Relaxed crystal structures

SrSc2IrO6 (P-3m1), relaxed in r2SCAN:
{"group": "P-3m1", "cell": {"a": 3.519, "c": 11.068}, "sites": [["Sr", "1a", 0, 0, 0], ["Sc", "2d", "1/3", "2/3", 0.2599], ["Ir", "1b", 0, 0, 0.5], ["O", "2c", 0, 0, 0.3101], ["O", "2d", "1/3", "2/3", 0.4461], ["O", "2d", "1/3", "2/3", 0.8648]]}

SrSc2IrO6 (P63/m), relaxed in r2SCAN:
{"group": "P6_3/m", "cell": {"a": 9.748, "c": 9.546}, "sites": [["Sr", "2c", "1/3", "2/3", 0.25], ["Sr", "4f", "1/3", "2/3", 0.5822], ["Ir", "6h", 0.3569, -0.0065, 0.25], ["Sc", "12i", 0.3402, 0, 0.5802], ["O", "6h", 0.5927, 0.1134, 0.25], ["O", "12i", 0.5983, 0.1161, 0.585], ["O", "6h", 0.3295, 0.1336, 0.75], ["O", "12i", 0.3382, 0.1257, 0.4085]]}

SrSc2IrO6 (P21), relaxed in r2SCAN:
{"group": "P2_1", "cell": {"a": 5.329, "b": 5.574, "c": 7.944, "beta": 89.56}, "sites": [["Sr", "2a", 0.7401, 0.045, -0.0013], ["Sc", "2a", 0.7477, 0.9325, 0.4993], ["Sc", "2a", 0.7544, 0.4979, 0.7468], ["Ir", "2a", 0.258, 0.0014, 0.735], ["O", "2a", 0.8065, 0.4839, 0.0025], ["O", "2a", 0.6206, 0.5631, 0.5014], ["O", "2a", 0.421, 0.31, 0.7681], ["O", "2a", 0.0781, 0.6873, 0.6778], ["O", "2a", 0.9418, 0.1839, 0.6713], ["O", "2a", 0.5723, 0.8257, 0.7645]]}

SrSc2IrO6 (Pnma), relaxed in r2SCAN:
{"group": "Pnma", "cell": {"a": 9.676, "b": 9.188, "c": 11.246}, "sites": [["Sr", "8d", 0.7563, 0.5607, 0.6542], ["Ir", "4c", 0.4204, 0.25, 0.1007], ["Sc", "8d", 0.4199, 0.5853, 0.1097], ["Ir", "4c", 0.436, 0.25, 0.6163], ["Sc", "8d", 0.4273, 0.583, 0.6056], ["O", "4c", 0.2111, 0.25, 0.1638], ["O", "8d", 0.2067, 0.5856, 0.1469], ["O", "4c", 0.1136, 0.25, 0.4764], ["O", "8d", 0.1131, 0.5874, 0.4883], ["O", "4c", 0.5069, 0.25, 0.7811], ["O", "8d", 0.5243, 0.5878, 0.7817], ["O", "4c", 0.419, 0.25, 0.4353], ["O", "8d", 0.429, 0.5871, 0.4237]]}

SrSc2IrO6 (Pc), relaxed in r2SCAN:
{"group": "Pc", "cell": {"a": 31.451, "b": 5.407, "c": 5.655, "beta": 92.55}, "sites": [["Sr", "2a", 0.519, 0.7623, 0.78], ["Sr", "2a", 0.6442, 0.7401, 0.7189], ["Sr", "2a", 0.7706, 0.7611, 0.8424], ["Sr", "2a", 0.8965, 0.7406, 0.7813], ["Ir", "2a", 0.5805, 0.7471, 0.2486], ["Ir", "2a", 0.7075, 0.7502, 0.2801], ["Ir", "2a", 0.8341, 0.7511, 0.3113], ["Ir", "2a", 0.9606, 0.7364, 0.3466], ["Sc", "2a", 0.03, 0.7566, 0.7245], ["Sc", "2a", 0.0831, 0.7498, 0.2893], ["Sc", "2a", 0.1534, 0.7503, 0.7028], ["Sc", "2a", 0.205, 0.7507, 0.2662], ["Sc", "2a", 0.276, 0.7507, 0.677], ["Sc", "2a", 0.3271, 0.7469, 0.24], ["Sc", "2a", 0.3989, 0.7582, 0.652], ["Sc", "2a", 0.4506, 0.7544, 0.2265], ["O", "2a", 0.021, 0.6051, 0.3686], ["O", "2a", 0.0575, 0.049, 0.5065], ["O", "2a", 0.093, 0.6011, 0.6518], ["O", "2a", 0.1428, 0.9005, 0.3421], ["O", "2a", 0.179, 0.4522, 0.4848], ["O", "2a", 0.2159, 0.9, 0.6269], ["O", "2a", 0.2649, 0.5977, 0.3179], ["O", "2a", 0.3013, 0.0475, 0.4588], ["O", "2a", 0.339, 0.6002, 0.6006], ["O", "2a", 0.3865, 0.8939, 0.285], ["O", "2a", 0.4291, 0.4464, 0.4251], ["O", "2a", 0.4572, 0.9189, 0.5578], ["O", "2a", 0.5163, 0.6968, 0.227], ["O", "2a", 0.5718, 0.9504, 0.5427], ["O", "2a", 0.5896, 0.4494, 0.4544], ["O", "2a", 0.6445, 0.8171, 0.279], ["O", "2a", 0.6983, 0.4486, 0.4809], ["O", "2a", 0.7166, 0.949, 0.5793], ["O", "2a", 0.7708, 0.6826, 0.2842], ["O", "2a", 0.8245, 0.9486, 0.6062], ["O", "2a", 0.8421, 0.4472, 0.5149], ["O", "2a", 0.8966, 0.8255, 0.3433], ["O", "2a", 0.9459, 0.4575, 0.5557], ["O", "2a", 0.9724, 0.9391, 0.6607]]}

SrSc2IrO6 (R3), relaxed in r2SCAN:
{"group": "R3", "cell": {"a": 5.478, "c": 111.153}, "sites": [["Sr", "3a", 0, 0, 0.1708], ["Sr", "3a", 0, 0, 0.8572], ["Sr", "3a", 0, 0, 0.5432], ["Sr", "3a", 0, 0, 0.2307], ["Sr", "3a", 0, 0, 0.9181], ["Sr", "3a", 0, 0, 0.6056], ["Sr", "3a", 0, 0, 0.2925], ["Sr", "3a", 0, 0, 0.9808], ["Ir", "3a", 0, 0, 0.5114], ["Ir", "3a", 0, 0, 0.1996], ["Ir", "3a", 0, 0, 0.8871], ["Ir", "3a", 0, 0, 0.5744], ["Ir", "3a", 0, 0, 0.2617], ["Ir", "3a", 0, 0, 0.9491], ["Ir", "3a", 0, 0, 0.6366], ["Ir", "3a", 0, 0, 0.3233], ["Sc", "3a", 0, 0, 0.0109], ["Sc", "3a", 0, 0, 0.6985], ["Sc", "3a", 0, 0, 0.3856], ["Sc", "3a", 0, 0, 0.0731], ["Sc", "3a", 0, 0, 0.7607], ["Sc", "3a", 0, 0, 0.4482], ["Sc", "3a", 0, 0, 0.1355], ["Sc", "3a", 0, 0, 0.8231], ["Sc", "3a", 0, 0, 0.6718], ["Sc", "3a", 0, 0, 0.3585], ["Sc", "3a", 0, 0, 0.0463], ["Sc", "3a", 0, 0, 0.7339], ["Sc", "3a", 0, 0, 0.4213], ["Sc", "3a", 0, 0, 0.1087], ["Sc", "3a", 0, 0, 0.7964], ["Sc", "3a", 0, 0, 0.4852], ["O", "9b", 0.6707, 0.9649, -0.001], ["O", "9b", 0.3697, 0.0431, 0.0188], ["O", "9b", 0.0384, 0.6685, 0.0393], ["O", "9b", 0.7029, 0.702, 0.0601], ["O", "9b", 0.3691, 0.3329, 0.081], ["O", "9b", 0.0366, 0.3694, 0.1018], ["O", "9b", 0.7024, 0.0035, 0.1226], ["O", "9b", 0.3581, 0.0318, 0.1438], ["O", "9b", 0.0189, 0.5644, 0.166], ["O", "9b", 0.6705, 0.7646, 0.1888], ["O", "9b", 0.3333, 0.2332, 0.21], ["O", "9b", 1.0005, 0.4335, 0.2307], ["O", "9b", 0.6676, 0.8992, 0.2513], ["O", "9b", 0.3346, 0.1038, 0.272], ["O", "9b", 1.0085, 0.5671, 0.2923], ["O", "9b", 0.6842, 0.7696, 0.3119]]}

SrSc2IrO6 (Pmc21), relaxed in r2SCAN:
{"group": "Pmc2_1", "cell": {"a": 3.17, "b": 33.135, "c": 9.509}, "sites": [["Sr", "2b", 0.5, 0.1392, 0.7443], ["Sr", "2a", 0, 0.0326, 0.256], ["Sr", "2b", 0.5, 0.2052, 0.246], ["Sr", "2a", 0, 0.307, 0.7562], ["Sc", "2a", 0, 0.1226, 0.4215], ["Sc", "2b", 0.5, 0.0496, 0.5788], ["Sc", "2b", 0.5, 0.1234, 0.0723], ["Sc", "2a", 0, 0.0485, 0.9292], ["Sc", "2a", 0, 0.2204, 0.9219], ["Sc", "2b", 0.5, 0.2936, 0.0841], ["Sc", "2b", 0.5, 0.2209, 0.5709], ["Sc", "2a", 0, 0.2957, 0.4215], ["Ir", "2a", 0, 0.4544, 0.4145], ["Ir", "2b", 0.5, 0.3918, 0.5935], ["Ir", "2b", 0.5, 0.4605, 0.0678], ["Ir", "2a", 0, 0.3873, 0.942], ["O", "2a", 0, 0.1415, 0.2086], ["O", "2b", 0.5, 0.0308, 0.7922], ["O", "2a", 0, 0.0927, 0.6188], ["O", "2b", 0.5, 0.0795, 0.3815], ["O", "2b", 0.5, 0.1607, 0.4795], ["O", "2a", 0, 0.0116, 0.5207], ["O", "2a", 0, 0.1112, 0.9258], ["O", "2b", 0.5, 0.0606, 0.0752], ["O", "2a", 0, 0.2028, 0.7077], ["O", "2b", 0.5, 0.305, 0.2933], ["O", "2a", 0, 0.2514, 0.1155], ["O", "2b", 0.5, 0.263, 0.8819], ["O", "2b", 0.5, 0.1827, 0.9805], ["O", "2a", 0, 0.33, 0.0026], ["O", "2a", 0, 0.2329, 0.4259], ["O", "2b", 0.5, 0.2839, 0.576], ["O", "2a", 0, 0.4673, 0.2022], ["O", "2b", 0.5, 0.3776, 0.8067], ["O", "2a", 0, 0.4299, 0.6052], ["O", "2b", 0.5, 0.4156, 0.399], ["O", "2b", 0.5, 0.4874, 0.4731], ["O", "2a", 0, 0.3563, 0.5573], ["O", "2a", 0, 0.4478, 0.9398], ["O", "2b", 0.5, 0.4008, 0.0673]]}

SrSc2IrO6 (P21/c), relaxed in r2SCAN:
{"group": "P2_1/c", "cell": {"a": 9.124, "b": 11.3, "c": 9.592, "beta": 90.04}, "sites": [["Sr", "4e", 0.2276, 0.6568, 0.7551], ["Sr", "4e", 0.6151, 0.6553, 0.7572], ["Ir", "4e", 0.9252, 0.1058, 0.4209], ["Ir", "4e", 0.9256, 0.6167, 0.4367], ["Sc", "4e", 0.244, 0.1043, 0.4199], ["Sc", "4e", 0.5836, 0.1088, 0.4229], ["Sc", "4e", 0.2474, 0.6056, 0.4282], ["Sc", "4e", 0.586, 0.6071, 0.4275], ["O", "4e", 0.9193, 0.1532, 0.2151], ["O", "4e", 0.2393, 0.1482, 0.2071], ["O", "4e", 0.5842, 0.1597, 0.2081], ["O", "4e", 0.9225, 0.4743, 0.1068], ["O", "4e", 0.2393, 0.49, 0.115], ["O", "4e", 0.5834, 0.479, 0.1178], ["O", "4e", 0.9218, 0.7819, 0.5083], ["O", "4e", 0.2389, 0.7768, 0.5238], ["O", "4e", 0.5913, 0.7835, 0.5197], ["O", "4e", 0.9224, 0.4399, 0.4217], ["O", "4e", 0.2381, 0.4237, 0.4289], ["O", "4e", 0.5831, 0.4245, 0.4251]]}

SrSc2IrO6 (P21/c), no spin, relaxed in r2SCAN:
{"group": "P2_1/c", "cell": {"a": 9.115, "b": 11.292, "c": 9.597, "beta": 90.08}, "sites": [["Sr", "4e", 0.2272, 0.6568, 0.7549], ["Sr", "4e", 0.6147, 0.655, 0.7572], ["Ir", "4e", 0.9257, 0.1062, 0.421], ["Ir", "4e", 0.926, 0.6177, 0.4369], ["Sc", "4e", 0.2444, 0.104, 0.4193], ["Sc", "4e", 0.5841, 0.1089, 0.4228], ["Sc", "4e", 0.2467, 0.6053, 0.4281], ["Sc", "4e", 0.5859, 0.6072, 0.4277], ["O", "4e", 0.9194, 0.1529, 0.2157], ["O", "4e", 0.2388, 0.148, 0.207], ["O", "4e", 0.5842, 0.1596, 0.2083], ["O", "4e", 0.9224, 0.4748, 0.1071], ["O", "4e", 0.239, 0.4898, 0.1144], ["O", "4e", 0.5837, 0.4791, 0.1178], ["O", "4e", 0.9242, 0.7815, 0.5082], ["O", "4e", 0.2387, 0.7768, 0.5234], ["O", "4e", 0.5914, 0.7836, 0.5195], ["O", "4e", 0.9225, 0.44, 0.4218], ["O", "4e", 0.2381, 0.4235, 0.4288], ["O", "4e", 0.5831, 0.4244, 0.4251]]}

SrSc2IrO6 (P1), relaxed in r2SCAN:
{"group": "P1", "cell": {"a": 31.5, "b": 5.442, "c": 5.649, "alpha": 90.04, "beta": 92.68, "gamma": 89.92}, "sites": [["Sr", "1a", 0.519, 0.762, 0.78], ["Sr", "1a", 0.5186, 0.2434, 0.2879], ["Sr", "1a", 0.6446, 0.7499, 0.758], ["Sr", "1a", 0.6443, 0.26, 0.2592], ["Sr", "1a", 0.7734, 0.7602, 0.8414], ["Sr", "1a", 0.7735, 0.2501, 0.3415], ["Sr", "1a", 0.9014, 0.7472, 0.8167], ["Sr", "1a", 0.9019, 0.2668, 0.3206], ["Ir", "1a", 0.0861, 0.7533, 0.355], ["Sc", "1a", 0.0887, 0.2533, 0.831], ["Sc", "1a", 0.2088, 0.7593, 0.2888], ["Ir", "1a", 0.2066, 0.258, 0.8171], ["Ir", "1a", 0.327, 0.7588, 0.2751], ["Sc", "1a", 0.3286, 0.265, 0.7473], ["Sc", "1a", 0.4522, 0.7578, 0.2249], ["Ir", "1a", 0.4486, 0.2504, 0.7326], ["Ir", "1a", 0.58, 0.7527, 0.2656], ["Sc", "1a", 0.5797, 0.2565, 0.7671], ["Sc", "1a", 0.7088, 0.7552, 0.2998], ["Ir", "1a", 0.7091, 0.2551, 0.8001], ["Ir", "1a", 0.8381, 0.7578, 0.3328], ["Sc", "1a", 0.8382, 0.2543, 0.833], ["Sc", "1a", 0.9665, 0.7562, 0.3622], ["Ir", "1a", 0.9666, 0.2669, 0.8749], ["Sc", "1a", 0.0367, 0.7538, 0.7743], ["Sc", "1a", 0.0373, 0.2531, 0.2636], ["Sc", "1a", 0.1593, 0.7586, 0.7195], ["Sc", "1a", 0.1586, 0.2563, 0.2412], ["Sc", "1a", 0.2793, 0.7614, 0.6981], ["Sc", "1a", 0.2803, 0.2633, 0.1801], ["Sc", "1a", 0.4014, 0.7726, 0.6479], ["Sc", "1a", 0.4002, 0.2501, 0.1549], ["O", "1a", 0.0279, 0.6076, 0.4068], ["O", "1a", 0.0278, 0.3937, 0.9035], ["O", "1a", 0.0651, 0.0499, 0.5469], ["O", "1a", 0.065, 0.9518, 0.0485], ["O", "1a", 0.099, 0.5979, 0.6863], ["O", "1a", 0.0996, 0.4103, 0.1897], ["O", "1a", 0.1478, 0.9057, 0.3656], ["O", "1a", 0.1479, 0.1065, 0.8683], ["O", "1a", 0.1854, 0.4604, 0.5133], ["O", "1a", 0.1851, 0.5543, 1.0089], ["O", "1a", 0.2208, 0.9178, 0.6495], ["O", "1a", 0.2205, 0.0996, 0.1452], ["O", "1a", 0.2679, 0.6078, 0.3298], ["O", "1a", 0.268, 0.4113, 0.8263], ["O", "1a", 0.3059, 0.0568, 0.4674], ["O", "1a", 0.3063, 0.964, 0.9708], ["O", "1a", 0.342, 0.6025, 0.6029], ["O", "1a", 0.3421, 0.42, 0.1082], ["O", "1a", 0.388, 0.9043, 0.2865], ["O", "1a", 0.3879, 0.1226, 0.7831], ["O", "1a", 0.4317, 0.4498, 0.4264], ["O", "1a", 0.4313, 0.5607, 0.9249], ["O", "1a", 0.4592, 0.9332, 0.5519], ["O", "1a", 0.4585, 0.0765, 0.043], ["O", "1a", 0.5156, 0.7024, 0.2361], ["O", "1a", 0.512, 0.3137, 0.7288], ["O", "1a", 0.5741, 0.9668, 0.5416], ["O", "1a", 0.5741, 0.031, 0.0535], ["O", "1a", 0.5855, 0.4786, 0.4784], ["O", "1a", 0.5865, 0.5425, 0.991], ["O", "1a", 0.6429, 0.794, 0.2889], ["O", "1a", 0.6462, 0.2176, 0.7887], ["O", "1a", 0.7038, 0.4612, 0.5168], ["O", "1a", 0.7042, 0.5353, 1.002], ["O", "1a", 0.7141, 0.975, 0.5977], ["O", "1a", 0.7144, 0.0485, 0.0829], ["O", "1a", 0.7753, 0.7162, 0.3098], ["O", "1a", 0.772, 0.2927, 0.812], ["O", "1a", 0.8313, 0.9663, 0.6094], ["O", "1a", 0.8324, 0.0331, 0.1249], ["O", "1a", 0.8436, 0.4808, 0.5425], ["O", "1a", 0.8443, 0.5451, 0.0565], ["O", "1a", 0.9013, 0.8094, 0.3582], ["O", "1a", 0.9047, 0.1946, 0.8611], ["O", "1a", 0.9542, 0.4691, 0.5981], ["O", "1a", 0.9549, 0.5386, 0.0754], ["O", "1a", 0.9802, 0.963, 0.7035], ["O", "1a", 0.9789, 0.0819, 0.1904]]}

SrSc2IrO6 (P21/c), relaxed in r2SCAN:
{"group": "P2_1/c", "cell": {"a": 9.388, "b": 11.227, "c": 11.467, "beta": 123.25}, "sites": [["Sr", "4e", 0.1013, 0.1564, 0.2434], ["Sr", "4e", 0.2693, 0.6589, 0.2549], ["Sc", "4e", 0.0378, 0.6019, 0.929], ["Sc", "4e", 0.3031, 0.1141, 0.577], ["Sc", "4e", 0.3113, 0.6037, 0.5939], ["Sc", "4e", 0.3878, 0.6116, 0.9549], ["Ir", "4e", 0.0275, 0.1034, 0.9163], ["Ir", "4e", 0.3629, 0.0991, 0.9194], ["O", "4e", 0.0338, 0.0806, 0.4268], ["O", "4e", 0.1006, 0.7145, 0.5212], ["O", "4e", 0.113, 0.6573, 0.7884], ["O", "4e", 0.1486, 0.0191, 0.1041], ["O", "4e", 0.1697, 0.5103, 0.3784], ["O", "4e", 0.2217, 0.2059, 0.9621], ["O", "4e", 0.2245, 0.1489, 0.7168], ["O", "4e", 0.2926, 0.5705, 0.0744], ["O", "4e", 0.3627, 0.0729, 0.431], ["O", "4e", 0.4352, 0.7043, 0.5197], ["O", "4e", 0.4398, 0.6518, 0.7959], ["O", "4e", 0.4911, 0.0217, 0.1073]]}
